Relaxed point defects in H2Si5C5 (Cmc21)

Each is one defect in a periodic cell, named by the atoms that it adds and removes. Nearby atoms may have rearranged, and its site needn't be the most stable one. Unless it was free, the lattice is the bulk crystal's, which may come from another functional.

One Si vacancy (C60H24Si59, charge -2), loosely relaxed in r2SCAN+rVV10:
143
Lattice="0 0 8.7278 -9.2504 0 0 -4.6252 -17.8067 0" pbc="T T T"
Si -10.766 -14.308 0.037
Si -7.773 -14.283 0.025
Si -4.628 -14.288 0.016
Si -7.712 -1.999 0.006
Si -4.63 -2.003 0.007
Si -1.544 -2.002 0.005
C -9.261 -14.218 1.014
C -12.345 -14.317 1.09
C -6.187 -14.282 1.071
C -9.265 -11.202 1.094
C -6.184 -11.211 1.082
C -3.095 -11.222 1.085
C -9.26 -8.131 1.086
C -6.178 -8.137 1.083
C -3.093 -8.141 1.083
C -9.256 -5.063 1.088
C -6.173 -5.064 1.088
C -3.09 -5.066 1.087
C -9.254 -2.028 1.056
C -6.17 -2.025 1.059
C -3.087 -2.027 1.056
H -12.362 -17.061 1.346
H -6.168 -17.032 1.317
H -9.25 -1.108 1.661
H -6.181 -1.107 1.669
H -3.083 -1.111 1.669
Si -6.181 -15.798 2.177
Si -12.331 -12.789 2.18
Si -9.277 -12.828 2.15
Si -6.19 -12.768 2.176
Si -9.265 -9.692 2.173
Si -6.183 -9.691 2.174
Si -3.091 -9.697 2.173
Si -9.258 -6.608 2.177
Si -6.175 -6.61 2.177
Si -3.09 -6.612 2.175
Si -9.253 -3.528 2.183
Si -6.172 -3.528 2.184
Si -3.088 -3.53 2.184
Si -12.283 -15.855 2.251
H -8.566 -15.822 2.684
C -4.651 -15.777 3.213
H -10.121 -16.601 3.302
C -7.653 -15.83 3.292
C -10.805 -12.771 3.278
C -7.726 -12.759 3.265
C -4.642 -12.748 3.258
C -10.805 -9.675 3.268
C -7.722 -9.674 3.266
C -4.637 -9.671 3.257
C -10.8 -6.601 3.269
C -7.716 -6.601 3.269
C -4.632 -6.601 3.267
C -7.713 -3.526 3.268
C -4.63 -3.527 3.267
C -1.546 -3.528 3.267
C -10.938 -15.9 3.411
H -7.716 -0.766 3.523
H -4.615 -0.78 3.509
H -1.538 -0.783 3.517
H -7.637 -16.724 3.929
H -4.65 -16.671 3.858
Si -10.798 -14.393 4.341
Si -10.806 -11.248 4.348
Si -4.635 -11.226 4.347
Si -7.729 -14.304 4.364
Si -4.635 -14.293 4.356
Si -7.727 -11.237 4.351
Si -10.803 -8.154 4.357
Si -7.72 -8.153 4.358
Si -4.634 -8.151 4.356
Si -7.714 -5.067 4.36
Si -4.631 -5.068 4.359
Si -1.547 -5.069 4.361
Si -7.713 -1.989 4.366
Si -4.629 -1.995 4.366
Si -1.544 -2.003 4.372
C -12.361 -14.27 5.445
C -9.261 -14.3 5.45
C -6.177 -14.282 5.444
C -9.266 -11.216 5.444
C -6.175 -11.207 5.434
C -3.101 -11.206 5.439
C -9.261 -8.14 5.449
C -6.176 -8.137 5.448
C -3.095 -8.137 5.449
C -9.254 -2.033 5.422
C -6.17 -2.026 5.418
C -3.087 -2.031 5.42
C -9.256 -5.066 5.452
C -6.172 -5.063 5.451
C -3.09 -5.064 5.451
H -12.429 -17.064 5.732
H -9.224 -17.07 5.724
H -6.163 -17.035 5.723
H -9.255 -1.113 6.028
H -6.169 -1.1 6.014
H -3.09 -1.111 6.026
Si -12.352 -15.804 6.528
Si -9.266 -15.82 6.549
Si -12.352 -12.758 6.536
Si -9.27 -12.772 6.544
Si -6.178 -12.753 6.539
Si -9.263 -9.696 6.538
Si -6.18 -9.692 6.537
Si -3.093 -9.692 6.537
Si -9.258 -6.611 6.54
Si -6.175 -6.609 6.54
Si -3.091 -6.61 6.539
Si -9.254 -3.53 6.547
Si -6.172 -3.525 6.545
Si -3.087 -3.529 6.547
Si -6.182 -15.79 6.563
C -10.814 -15.797 7.584
C -7.723 -15.782 7.601
C -4.638 -15.772 7.601
C -10.824 -12.752 7.614
C -7.709 -12.739 7.607
C -4.64 -12.743 7.632
C -10.805 -9.676 7.629
C -7.72 -9.674 7.629
C -4.637 -9.675 7.629
C -10.8 -6.601 7.631
C -7.716 -6.599 7.631
C -4.633 -6.6 7.631
C -7.712 -3.527 7.632
C -4.63 -3.527 7.632
C -1.546 -3.529 7.632
H -7.711 -0.782 7.877
H -4.627 -0.777 7.887
H -1.545 -0.782 7.878
H -10.826 -16.694 8.223
H -7.717 -16.677 8.244
H -4.631 -16.677 8.229
Si -10.798 -11.242 8.721
Si -7.733 -11.235 8.722
Si -4.638 -11.231 8.725
Si -10.8 -8.152 8.721
Si -7.721 -8.15 8.721
Si -4.635 -8.151 8.721
Si -7.714 -5.068 8.725
Si -4.632 -5.069 8.724
Si -1.547 -5.07 8.725

One Si vacancy (C60H24Si59, charge -4), loosely relaxed in r2SCAN+rVV10:
143
Lattice="0 0 8.7278 -9.2504 0 0 -4.6252 -17.8067 0" pbc="T T T"
Si -10.753 -14.297 0.043
Si -7.754 -14.299 0.044
Si -4.629 -14.284 0.034
Si -10.783 -11.239 0.004
Si -7.718 -11.24 0.004
Si -4.626 -11.232 0.01
Si -10.791 -8.144 0.005
Si -7.708 -8.144 0.004
Si -4.625 -8.146 0.002
Si -7.701 -5.058 0.011
Si -1.548 -5.059 0.01
Si -7.689 -2.005 0.018
Si -1.557 -2.004 0.018
Si -4.624 -1.232 0.484
C -9.254 -14.211 1.018
H -9.25 -17.703 1.105
C -12.334 -14.293 1.087
C -6.173 -14.296 1.091
C -9.25 -11.197 1.104
C -6.171 -11.213 1.097
C -3.081 -11.211 1.097
C -9.249 -8.128 1.097
C -6.168 -8.136 1.098
C -3.082 -8.136 1.097
C -9.25 -5.061 1.099
C -6.164 -5.06 1.101
C -3.084 -5.06 1.101
C -9.248 -2.03 1.051
C -6.225 -1.947 1.166
C -3.022 -1.948 1.164
H -12.368 -17.013 1.338
H -6.149 -17.021 1.349
H -9.248 -1.109 1.656
H -6.525 -1.164 1.886
H -2.723 -1.164 1.883
Si -12.315 -12.784 2.191
Si -9.251 -12.835 2.168
Si -6.186 -12.785 2.193
Si -9.25 -9.689 2.183
Si -6.172 -9.691 2.185
Si -3.079 -9.69 2.186
Si -9.249 -6.6 2.187
Si -6.165 -6.597 2.185
Si -3.083 -6.597 2.184
Si -9.248 -3.519 2.194
Si -6.159 -3.514 2.185
Si -3.089 -3.514 2.185
Si -12.286 -15.821 2.266
Si -6.22 -15.829 2.276
H -10.012 -16.172 2.904
H -8.476 -16.279 2.991
C -4.624 -15.758 3.231
C -10.787 -12.755 3.287
C -7.714 -12.757 3.287
C -4.625 -12.742 3.269
C -10.792 -9.667 3.28
C -7.71 -9.668 3.28
C -4.625 -9.667 3.272
C -10.789 -6.598 3.279
C -7.709 -6.599 3.279
C -4.623 -6.6 3.278
C -7.708 -3.523 3.28
C -4.624 -3.529 3.276
C -1.54 -3.524 3.278
C -10.932 -15.904 3.416
C -7.557 -15.925 3.446
H -4.625 -0.781 3.515
H -7.743 -0.765 3.573
H -1.507 -0.766 3.571
H -4.62 -16.65 3.878
Si -10.793 -14.392 4.346
Si -7.712 -14.397 4.349
Si -4.627 -14.292 4.369
Si -10.788 -11.244 4.358
Si -7.713 -11.245 4.358
Si -4.626 -11.227 4.357
Si -10.792 -8.145 4.368
Si -7.709 -8.146 4.369
Si -4.625 -8.144 4.367
Si -7.704 -5.059 4.374
Si -4.624 -5.059 4.374
Si -1.544 -5.059 4.374
Si -7.707 -1.997 4.4
Si -4.624 -1.988 4.378
Si -1.542 -1.999 4.399
C -9.253 -14.296 5.449
C -6.162 -11.201 5.447
C -3.088 -11.202 5.448
C -6.162 -2.033 5.437
C -3.087 -2.032 5.437
C -12.346 -14.271 5.457
C -6.159 -14.269 5.457
C -9.25 -11.21 5.456
C -9.251 -8.136 5.464
C -6.166 -8.136 5.461
C -3.083 -8.136 5.461
C -9.249 -5.065 5.465
C -6.171 -5.063 5.456
C -3.077 -5.063 5.456
C -9.25 -2.046 5.45
H -9.258 -17.087 5.75
H -12.422 -17.059 5.762
H -6.081 -17.062 5.766
H -6.146 -1.105 6.031
H -3.101 -1.103 6.027
H -9.254 -1.123 6.051
Si -9.255 -15.824 6.537
Si -12.337 -12.76 6.546
Si -9.252 -12.781 6.544
Si -6.165 -12.759 6.546
Si -9.25 -9.695 6.549
Si -6.168 -9.69 6.548
Si -3.083 -9.69 6.549
Si -12.342 -15.797 6.555
Si -6.164 -15.797 6.552
Si -9.249 -6.602 6.553
Si -6.159 -6.597 6.551
Si -3.09 -6.597 6.551
Si -9.25 -3.532 6.575
Si -6.115 -3.519 6.596
Si -3.134 -3.518 6.597
C -10.798 -15.78 7.594
C -7.709 -15.78 7.591
C -4.628 -15.758 7.619
C -10.808 -12.738 7.618
C -7.695 -12.739 7.619
C -4.627 -12.735 7.641
C -10.792 -9.669 7.641
C -7.709 -9.67 7.642
C -4.625 -9.676 7.643
C -10.793 -6.598 7.644
C -7.706 -6.597 7.644
C -4.625 -3.563 7.639
C -7.7 -3.53 7.646
C -1.549 -3.53 7.648
C -4.624 -6.613 7.651
H -4.622 -0.867 7.773
H -7.698 -0.792 7.88
H -1.543 -0.792 7.879
H -10.798 -16.669 8.243
H -7.708 -16.672 8.237
H -4.63 -16.662 8.248
Si -4.624 -5.02 8.71

One Si vacancy (C60H24Si59, charge +1, atomic moments summing to 0.5 μB), loosely relaxed in r2SCAN+rVV10:
143
Lattice="0 0 8.7278 -9.2504 0 0 -4.6252 -17.8067 0" pbc="T T T"
Si -10.791 -14.295 0.009
Si -7.708 -14.296 0.01
Si -4.623 -14.297 0.008
Si -7.708 -1.987 0.011
Si -4.623 -1.99 0.01
Si -1.538 -1.988 0.011
C -9.251 -11.366 0.985
C -9.26 -7.982 0.975
C -12.332 -14.292 1.091
C -9.251 -14.301 1.09
C -6.166 -14.291 1.089
C -6.162 -11.214 1.086
C -3.086 -11.215 1.086
C -6.167 -8.135 1.082
C -3.088 -8.129 1.081
C -6.165 -5.057 1.084
C -3.08 -5.053 1.085
C -9.249 -5.043 1.087
C -9.248 -2.007 1.061
C -6.166 -2.014 1.058
C -3.081 -2.013 1.058
H -12.336 -17.043 1.337
H -9.249 -17.046 1.334
H -6.168 -17.043 1.337
H -9.251 -1.099 1.685
H -6.167 -1.107 1.683
H -3.08 -1.106 1.683
Si -6.16 -9.672 2.15
Si -3.087 -9.669 2.138
Si -12.334 -15.821 2.193
Si -9.251 -15.828 2.198
Si -6.169 -15.82 2.192
Si -12.335 -12.759 2.182
Si -9.246 -12.766 2.214
Si -6.166 -12.757 2.182
Si -9.248 -6.58 2.196
Si -6.168 -6.588 2.175
Si -3.083 -6.584 2.175
Si -9.247 -3.505 2.188
Si -6.165 -3.514 2.183
Si -3.079 -3.512 2.185
C -10.793 -15.8 3.244
C -7.709 -15.798 3.244
C -4.627 -15.794 3.239
C -10.795 -12.761 3.278
C -7.704 -12.76 3.279
C -4.625 -12.754 3.272
C -4.624 -9.674 3.291
C -10.793 -6.583 3.27
C -7.707 -6.59 3.27
C -4.625 -6.591 3.263
C -7.706 -3.511 3.268
C -4.623 -3.511 3.264
C -1.539 -3.508 3.269
C -11.004 -9.674 3.417
C -7.522 -9.684 3.404
H -7.707 -0.76 3.525
H -4.624 -0.762 3.522
H -1.536 -0.758 3.527
H -10.796 -16.711 3.864
H -7.706 -16.709 3.864
H -4.627 -16.704 3.86
Si -10.791 -14.306 4.375
Si -7.708 -14.304 4.375
Si -4.625 -14.298 4.369
Si -10.776 -11.248 4.378
Si -7.706 -11.244 4.379
Si -4.625 -11.226 4.364
Si -10.774 -8.093 4.371
Si -7.713 -8.107 4.366
Si -4.626 -8.116 4.358
Si -7.707 -5.044 4.363
Si -4.624 -5.044 4.357
Si -1.539 -5.038 4.366
Si -7.706 -1.989 4.377
Si -4.623 -1.99 4.374
Si -1.539 -1.987 4.378
C -6.165 -5.05 5.447
C -3.084 -5.047 5.445
C -9.247 -2.011 5.426
C -6.164 -2.011 5.424
C -3.082 -2.01 5.424
C -12.335 -14.297 5.452
C -9.25 -14.297 5.456
C -6.167 -14.298 5.455
C -9.245 -11.215 5.463
C -6.154 -11.224 5.471
C -3.095 -11.214 5.466
C -9.246 -8.133 5.459
C -6.158 -8.13 5.461
C -3.095 -8.136 5.459
C -9.248 -5.05 5.451
H -12.333 -17.047 5.706
H -9.249 -17.047 5.708
H -6.17 -17.049 5.708
H -6.164 -1.102 6.046
H -3.084 -1.102 6.047
H -9.246 -1.103 6.05
Si -12.331 -12.769 6.549
Si -9.247 -9.671 6.547
Si -6.162 -9.672 6.543
Si -3.082 -9.671 6.548
Si -9.249 -6.58 6.545
Si -6.162 -6.578 6.538
Si -3.08 -6.571 6.538
Si -6.165 -3.512 6.549
Si -3.081 -3.511 6.55
Si -12.335 -15.822 6.56
Si -9.25 -15.823 6.562
Si -6.168 -15.824 6.561
Si -9.249 -12.762 6.551
Si -6.158 -12.766 6.552
Si -9.248 -3.512 6.552
C -10.793 -15.795 7.609
C -7.709 -15.795 7.61
C -4.625 -15.795 7.609
C -10.791 -12.76 7.635
C -7.709 -12.759 7.638
C -4.622 -12.753 7.638
C -10.793 -9.67 7.632
C -7.703 -9.671 7.634
C -4.625 -9.672 7.636
C -10.796 -6.581 7.622
C -7.704 -6.584 7.626
C -4.624 -6.595 7.626
C -7.706 -3.511 7.633
C -4.623 -3.514 7.631
C -1.54 -3.51 7.632
H -7.708 -0.76 7.887
H -4.623 -0.762 7.888
H -1.539 -0.759 7.887
H -10.792 -16.704 8.231
H -7.712 -16.705 8.231
H -4.626 -16.706 8.228
Si -10.81 -11.2 8.717
Si -7.685 -11.2 8.72
Si -4.624 -11.216 8.721
Si -10.809 -8.13 8.71
Si -7.695 -8.133 8.716
Si -4.627 -8.125 8.718
Si -7.708 -5.047 8.727
Si -4.621 -5.048 8.725
Si -1.538 -5.047 8.726

One Si vacancy (C60H24Si59, charge -1, atomic moments summing to 0.5 μB), loosely relaxed in r2SCAN+rVV10:
143
Lattice="0 0 8.7278 -9.2504 0 0 -4.6252 -17.8067 0" pbc="T T T"
Si -10.773 -14.292 0.027
Si -7.772 -14.306 0.039
Si -4.642 -14.285 0.002
Si -7.717 -2.006 0.008
Si -4.634 -2.007 0.009
Si -1.55 -2.006 0.007
C -9.283 -14.235 1.045
C -12.353 -14.285 1.067
C -6.186 -14.3 1.079
C -9.264 -11.205 1.092
C -6.182 -11.221 1.083
C -3.094 -11.216 1.08
C -9.263 -8.134 1.085
C -6.181 -8.142 1.086
C -3.095 -8.14 1.083
C -9.261 -5.064 1.086
C -6.177 -5.067 1.089
C -3.093 -5.067 1.087
C -9.259 -2.028 1.057
C -6.176 -2.026 1.06
C -3.092 -2.025 1.059
H -12.337 -17.047 1.31
H -6.137 -17.049 1.324
H -9.258 -1.112 1.67
H -6.181 -1.113 1.676
H -3.088 -1.112 1.675
Si -12.316 -15.816 2.161
Si -6.159 -15.82 2.184
Si -12.343 -12.763 2.174
Si -9.272 -12.808 2.155
Si -6.19 -12.77 2.177
Si -9.263 -9.686 2.171
Si -6.183 -9.69 2.175
Si -3.095 -9.688 2.174
Si -9.261 -6.606 2.176
Si -6.179 -6.61 2.179
Si -3.095 -6.609 2.177
Si -9.259 -3.531 2.183
Si -6.176 -3.531 2.185
Si -3.093 -3.531 2.183
H -8.529 -15.869 2.687
C -4.613 -15.792 3.221
C -7.629 -15.851 3.308
C -10.865 -15.76 3.253
C -7.727 -12.766 3.266
C -4.64 -12.752 3.26
C -10.808 -12.744 3.265
C -10.805 -9.674 3.265
C -7.723 -9.679 3.266
C -4.639 -9.676 3.261
C -10.803 -6.602 3.267
C -7.721 -6.603 3.269
C -4.636 -6.603 3.268
C -7.718 -3.528 3.267
C -4.634 -3.528 3.268
C -1.551 -3.528 3.266
H -10.208 -16.614 3.39
H -7.716 -0.777 3.521
H -4.631 -0.779 3.52
H -1.545 -0.783 3.519
H -4.602 -16.696 3.85
H -7.609 -16.748 3.939
Si -10.779 -14.297 4.35
Si -7.712 -14.308 4.361
Si -4.628 -14.294 4.356
Si -10.807 -11.226 4.352
Si -7.725 -11.234 4.352
Si -4.64 -11.222 4.351
Si -7.72 -8.15 4.359
Si -10.805 -8.148 4.357
Si -4.638 -8.149 4.358
Si -7.718 -5.069 4.361
Si -4.636 -5.069 4.361
Si -1.553 -5.069 4.36
Si -7.715 -2.004 4.372
Si -4.634 -2.004 4.372
Si -1.549 -2.007 4.372
C -12.341 -14.288 5.44
C -9.251 -14.299 5.447
C -6.168 -14.293 5.449
C -9.265 -11.218 5.444
C -6.179 -11.214 5.441
C -3.101 -11.21 5.439
C -9.264 -8.142 5.448
C -3.096 -8.14 5.449
C -9.261 -5.068 5.45
C -9.258 -2.03 5.421
C -6.175 -2.029 5.423
C -3.092 -2.028 5.422
C -6.179 -8.141 5.45
C -6.177 -5.067 5.453
C -3.094 -5.066 5.451
H -12.356 -17.037 5.698
H -9.272 -17.049 5.71
H -6.161 -17.047 5.722
H -9.259 -1.115 6.035
H -6.175 -1.111 6.033
H -3.092 -1.113 6.035
Si -12.341 -15.802 6.549
Si -12.344 -12.754 6.534
Si -9.263 -12.763 6.547
Si -6.18 -12.757 6.541
Si -9.263 -9.691 6.539
Si -6.181 -9.69 6.54
Si -3.098 -9.688 6.538
Si -9.261 -6.61 6.54
Si -6.178 -6.609 6.542
Si -3.096 -6.608 6.541
Si -9.258 -3.532 6.546
Si -6.176 -3.531 6.548
Si -3.093 -3.531 6.547
Si -9.265 -15.813 6.558
Si -6.179 -15.807 6.562
C -10.807 -15.79 7.601
C -7.722 -15.798 7.606
C -4.634 -15.786 7.601
C -10.817 -12.751 7.613
C -7.712 -12.76 7.623
C -4.638 -12.749 7.624
C -10.806 -9.677 7.628
C -7.722 -9.681 7.63
C -4.639 -9.677 7.631
C -10.803 -6.602 7.63
C -7.72 -6.603 7.632
C -4.637 -6.602 7.633
C -7.718 -3.529 7.632
C -4.634 -3.527 7.632
C -1.55 -3.528 7.63
H -7.716 -0.78 7.883
H -4.633 -0.776 7.892
H -1.549 -0.779 7.884
H -10.806 -16.69 8.235
H -7.724 -16.707 8.229
H -4.627 -16.69 8.229
Si -10.797 -11.232 8.719
Si -7.73 -11.235 8.723
Si -4.639 -11.226 8.722
Si -10.803 -8.148 8.721
Si -7.722 -8.15 8.722
Si -4.639 -8.148 8.723
Si -7.718 -5.069 8.726
Si -4.636 -5.068 8.726
Si -1.552 -5.069 8.724

One Si vacancy (C60H24Si59, charge -3, atomic moments summing to 0.5 μB), loosely relaxed in r2SCAN+rVV10:
143
Lattice="0 0 8.7278 -9.2504 0 0 -4.6252 -17.8067 0" pbc="T T T"
Si -7.749 -14.285 0.038
Si -4.619 -14.284 0.024
Si -10.786 -11.236 0.01
Si -7.72 -11.227 0.007
Si -4.624 -11.226 0.009
Si -10.791 -8.141 0.005
Si -7.708 -8.139 0.005
Si -4.623 -8.14 0.003
Si -7.7 -5.057 0.01
Si -1.546 -5.06 0.011
Si -7.692 -2.007 0.017
Si -1.55 -2.012 0.015
Si -10.761 -14.314 0.055
Si -4.621 -1.294 0.419
H -9.24 -17.745 1.034
C -9.241 -14.212 1.044
C -12.339 -14.306 1.093
C -6.17 -14.271 1.081
C -9.251 -11.196 1.107
C -6.17 -11.208 1.095
C -3.083 -11.218 1.1
C -9.249 -8.129 1.097
C -6.166 -8.136 1.097
C -3.081 -8.139 1.097
C -9.248 -5.061 1.099
C -6.164 -5.06 1.1
C -3.082 -5.063 1.1
C -9.248 -2.031 1.054
C -3.021 -1.963 1.148
C -6.222 -1.954 1.152
H -12.387 -17.027 1.342
H -6.179 -17.031 1.325
H -9.245 -1.113 1.663
H -6.493 -1.154 1.864
H -2.748 -1.166 1.861
Si -6.192 -15.805 2.182
Si -12.315 -12.784 2.194
Si -9.26 -12.809 2.179
Si -6.174 -12.76 2.19
Si -9.253 -9.679 2.186
Si -6.169 -9.681 2.186
Si -3.079 -9.686 2.186
Si -9.249 -6.597 2.187
Si -6.164 -6.594 2.184
Si -3.082 -6.597 2.184
Si -9.246 -3.521 2.195
Si -6.158 -3.514 2.183
Si -3.087 -3.519 2.183
Si -12.292 -15.84 2.269
H -9.996 -16.094 2.842
C -4.653 -15.775 3.234
C -7.631 -15.76 3.284
C -10.787 -12.75 3.295
C -7.71 -12.738 3.278
C -4.625 -12.743 3.273
C -10.793 -9.667 3.282
C -7.709 -9.669 3.279
C -4.624 -9.671 3.274
C -10.789 -6.599 3.279
C -7.708 -6.599 3.278
C -4.623 -6.601 3.277
C -7.705 -3.524 3.279
C -4.623 -3.529 3.274
C -1.54 -3.525 3.278
C -10.914 -15.892 3.395
H -8.253 -16.634 3.459
H -4.622 -0.784 3.517
H -7.739 -0.768 3.567
H -1.514 -0.773 3.568
H -4.66 -16.673 3.871
Si -10.807 -14.385 4.342
Si -7.744 -14.297 4.366
Si -4.631 -14.29 4.37
Si -10.791 -11.233 4.364
Si -7.712 -11.224 4.367
Si -4.621 -11.22 4.364
Si -10.792 -8.14 4.37
Si -7.707 -8.14 4.37
Si -4.623 -8.14 4.368
Si -7.701 -5.059 4.374
Si -4.623 -5.06 4.375
Si -1.543 -5.06 4.376
Si -7.704 -2.001 4.396
Si -4.625 -1.998 4.379
Si -1.542 -2.011 4.401
C -9.249 -2.042 5.447
C -6.161 -2.031 5.436
C -3.087 -2.034 5.437
C -12.354 -14.282 5.461
C -9.268 -14.286 5.459
C -6.176 -14.273 5.453
C -9.251 -11.209 5.461
C -6.162 -11.2 5.451
C -3.086 -11.206 5.458
C -9.249 -8.138 5.463
C -6.165 -8.135 5.46
C -3.083 -8.137 5.462
C -9.247 -5.066 5.463
C -6.168 -5.061 5.458
C -3.077 -5.062 5.458
H -9.211 -17.047 5.719
H -6.165 -17.017 5.711
H -12.42 -17.067 5.754
H -6.145 -1.105 6.032
H -3.102 -1.114 6.042
H -9.249 -1.123 6.054
Si -12.338 -12.762 6.55
Si -6.17 -12.749 6.547
Si -12.345 -15.812 6.552
Si -9.26 -15.811 6.553
Si -6.179 -15.788 6.567
Si -9.258 -12.766 6.556
Si -9.251 -9.686 6.553
Si -6.165 -9.681 6.551
Si -3.082 -9.684 6.552
Si -9.248 -6.601 6.553
Si -6.158 -6.594 6.552
Si -3.088 -6.596 6.553
Si -9.247 -3.533 6.572
Si -6.115 -3.517 6.599
Si -3.131 -3.521 6.6
C -10.802 -15.794 7.602
C -7.717 -15.773 7.61
C -4.636 -15.77 7.613
C -10.807 -12.753 7.635
C -7.699 -12.735 7.625
C -4.632 -12.74 7.64
C -10.792 -9.675 7.646
C -7.707 -9.67 7.643
C -4.625 -9.677 7.646
C -10.791 -6.599 7.643
C -7.705 -6.597 7.643
C -7.7 -3.529 7.645
C -1.545 -3.532 7.644
C -4.623 -6.61 7.651
C -4.623 -3.549 7.65
H -4.619 -0.88 7.719
H -7.708 -0.789 7.881
H -1.536 -0.791 7.881
H -10.793 -16.692 8.24
H -4.638 -16.675 8.24
H -7.73 -16.668 8.251
Si -4.623 -5.018 8.713

One C vacancy (C59H24Si60, charge -2), loosely relaxed in r2SCAN+rVV10:
143
Lattice="0 0 8.7278 -9.2504 0 0 -4.6252 -17.8067 0" pbc="T T T"
Si -10.773 -14.287 0
Si -10.79 -8.156 0.004
Si -7.713 -8.155 0.003
Si -4.629 -8.146 0
Si -7.716 -2.017 0.005
Si -4.635 -2.016 0.005
Si -1.551 -2.017 0.007
C -12.322 -14.292 1.036
C -6.18 -14.317 1.013
C -6.176 -11.173 1.019
C -3.075 -11.183 1.037
C -9.245 -14.299 1.085
C -9.244 -11.212 1.089
C -6.165 -8.153 1.094
C -3.088 -8.154 1.093
C -9.252 -8.141 1.094
C -9.257 -5.071 1.085
C -6.171 -5.073 1.087
C -3.09 -5.074 1.087
C -9.258 -2.033 1.054
C -6.176 -2.034 1.058
C -3.094 -2.035 1.057
H -9.242 -17.049 1.389
H -12.497 -17.01 1.5
H -5.997 -17.019 1.503
H -9.258 -1.115 1.663
H -6.176 -1.119 1.671
H -3.096 -1.12 1.672
Si -6.057 -12.734 2.048
Si -12.464 -12.72 2.102
Si -9.244 -15.793 2.211
Si -12.355 -15.707 2.235
Si -6.136 -15.712 2.232
Si -9.234 -12.752 2.174
Si -9.251 -9.686 2.183
Si -6.163 -9.71 2.179
Si -3.083 -9.714 2.183
Si -9.252 -6.614 2.179
Si -6.166 -6.625 2.176
Si -3.094 -6.622 2.177
Si -9.259 -3.54 2.179
Si -6.176 -3.543 2.182
Si -3.089 -3.546 2.181
C -10.827 -12.747 3.25
C -7.644 -12.747 3.243
C -10.795 -15.768 3.253
C -7.694 -15.769 3.254
C -4.62 -15.449 3.286
C -4.624 -9.805 3.283
C -10.793 -9.684 3.266
C -7.704 -9.684 3.268
C -10.798 -6.606 3.267
C -7.71 -6.605 3.263
C -4.629 -6.642 3.272
C -7.718 -3.533 3.266
C -4.633 -3.549 3.264
C -1.549 -3.532 3.264
H -7.725 -0.778 3.527
H -4.635 -0.799 3.511
H -1.544 -0.776 3.532
H -10.824 -16.682 3.865
H -7.666 -16.682 3.868
H -4.623 -16.258 4.041
Si -10.794 -14.255 4.372
Si -7.687 -14.256 4.37
Si -10.802 -11.222 4.358
Si -7.685 -11.222 4.357
Si -10.793 -8.157 4.357
Si -7.707 -8.153 4.355
Si -4.629 -8.208 4.362
Si -7.714 -5.08 4.362
Si -4.629 -5.104 4.362
Si -1.55 -5.076 4.36
Si -7.718 -2.015 4.369
Si -4.635 -2.026 4.364
Si -1.549 -2.015 4.37
Si -4.607 -13.945 4.505
Si -4.597 -11.437 4.462
C -9.242 -14.269 5.438
C -9.243 -11.222 5.434
C -9.25 -8.138 5.436
C -6.17 -8.149 5.445
C -3.082 -8.149 5.444
C -9.257 -5.072 5.45
C -6.173 -5.073 5.45
C -3.089 -5.073 5.45
C -9.258 -2.034 5.422
C -6.175 -2.035 5.418
C -3.094 -2.036 5.417
C -12.291 -14.263 5.505
C -6.188 -14.267 5.494
C -6.182 -11.208 5.481
C -3.044 -11.212 5.503
H -12.319 -17.023 5.68
H -9.251 -17.028 5.669
H -6.165 -17.027 5.677
H -9.259 -1.116 6.031
H -6.169 -1.118 6.027
H -3.103 -1.12 6.028
Si -12.32 -15.798 6.547
Si -9.248 -15.798 6.527
Si -6.167 -15.803 6.543
Si -9.242 -12.742 6.542
Si -9.252 -9.678 6.524
Si -6.175 -9.677 6.542
Si -3.067 -9.679 6.547
Si -9.25 -6.618 6.539
Si -6.167 -6.621 6.537
Si -3.095 -6.618 6.537
Si -9.259 -3.541 6.545
Si -6.175 -3.541 6.544
Si -3.09 -3.543 6.544
Si -12.302 -12.733 6.587
Si -6.186 -12.734 6.575
C -10.777 -15.8 7.596
C -7.716 -15.805 7.588
C -4.619 -15.801 7.58
C -7.725 -12.747 7.646
C -4.62 -12.744 7.635
C -10.777 -9.669 7.624
C -7.723 -9.668 7.626
C -4.623 -9.66 7.614
C -10.798 -6.61 7.632
C -7.71 -6.609 7.629
C -4.63 -6.608 7.632
C -7.716 -3.534 7.63
C -4.633 -3.533 7.629
C -1.55 -3.533 7.628
C -10.761 -12.745 7.656
H -7.715 -0.783 7.89
H -4.636 -0.783 7.888
H -1.553 -0.78 7.893
H -10.756 -16.71 8.216
H -7.73 -16.704 8.224
H -4.618 -16.697 8.22
Si -7.722 -14.293 8.714
Si -4.621 -14.289 8.705
Si -10.776 -11.203 8.727
Si -7.72 -11.203 8.717
Si -4.622 -11.197 8.703
Si -7.713 -5.081 8.726
Si -4.63 -5.084 8.725
Si -1.551 -5.078 8.723
